Relaxed crystal structures

Sc3TaO7 (Cm), relaxed in r2SCAN:
{"group": "Cm", "cell": {"a": 11.028, "b": 3.962, "c": 6.595, "beta": 92.98}, "sites": [["Ta", "2a", 0.961, 0, 0.307], ["Sc", "2a", 0.1027, 0, 0.7351], ["Sc", "2a", 0.2346, 0, 0.1824], ["Sc", "2a", 0.8172, 0, 0.8351], ["O", "2a", 0.0356, 0, 0.041], ["O", "2a", 0.7882, 0, 0.1681], ["O", "2a", 0.2816, 0, 0.8843], ["O", "2a", 0.4235, 0, 0.2977], ["O", "2a", 0.6469, 0, 0.7339], ["O", "2a", 0.126, 0, 0.4166], ["O", "2a", 0.9257, 0, 0.5988]]}

La3VO7 (Cm), relaxed in r2SCAN:
{"group": "Cm", "cell": {"a": 7.451, "b": 10.97, "c": 4.013, "beta": 89.96}, "sites": [["La", "2a", 0.025, 0, 0], ["La", "4b", 0.2269, 0.2791, 0.5036], ["V", "2a", 0.492, 0, 0.0707], ["O", "2a", 0.5151, 0, 0.4856], ["O", "4b", 0.3326, 0.1211, 1.0049], ["O", "4b", 0.6964, 0.1151, 0.0013], ["O", "4b", 0.009, 0.1293, 0.5016]]}

Ac3NbO7 (Cmm2), relaxed in r2SCAN:
{"group": "Cmm2", "cell": {"a": 7.898, "b": 11.421, "c": 4.083}, "sites": [["Ac", "2a", 0, 0, 0], ["Ac", "4c", 0.25, 0.25, 0.4972], ["Nb", "2b", 0, 0.5, 0.9591], ["O", "2b", 0, 0.5, 0.5019], ["O", "4e", 0, 0.1291, 0.4998], ["O", "8f", 0.1852, 0.3793, 0.9991]]}

Sc3TaS7 (R-3), relaxed in r2SCAN:
{"group": "R-3", "cell": {"a": 9.693, "c": 17.479}, "sites": [["Ta", "3a", 0, 0, 0], ["Ta", "3b", 0, 0, 0.5], ["Sc", "18f", 0.2767, 0.8512, -0.0081], ["S", "18f", 0.2262, 0.0364, 0.0786], ["S", "18f", 0.2263, 0.0502, 0.5817], ["S", "6c", 0, 0, 0.2495]]}

Sc3TaO7 (C2/m), relaxed in r2SCAN:
{"group": "C2/m", "cell": {"a": 10.482, "b": 3.896, "c": 14.251, "beta": 94.64}, "sites": [["Sc", "4i", 0.1414, 0, 0.0441], ["Sc", "4i", 0.8318, 0, 0.1755], ["Sc", "4i", 0.1784, 0, 0.318], ["Ta", "4i", 0.907, 0, 0.4069], ["O", "4i", 0.963, 0, 0.0863], ["O", "4i", 0.7055, 0, 0.0564], ["O", "4i", 0.2573, 0, 0.1908], ["O", "4i", 0.9852, 0, 0.289], ["O", "4i", 0.7385, 0, 0.3289], ["O", "4i", 0.3704, 0, 0.4068], ["O", "4i", 0.0947, 0, 0.453]]}
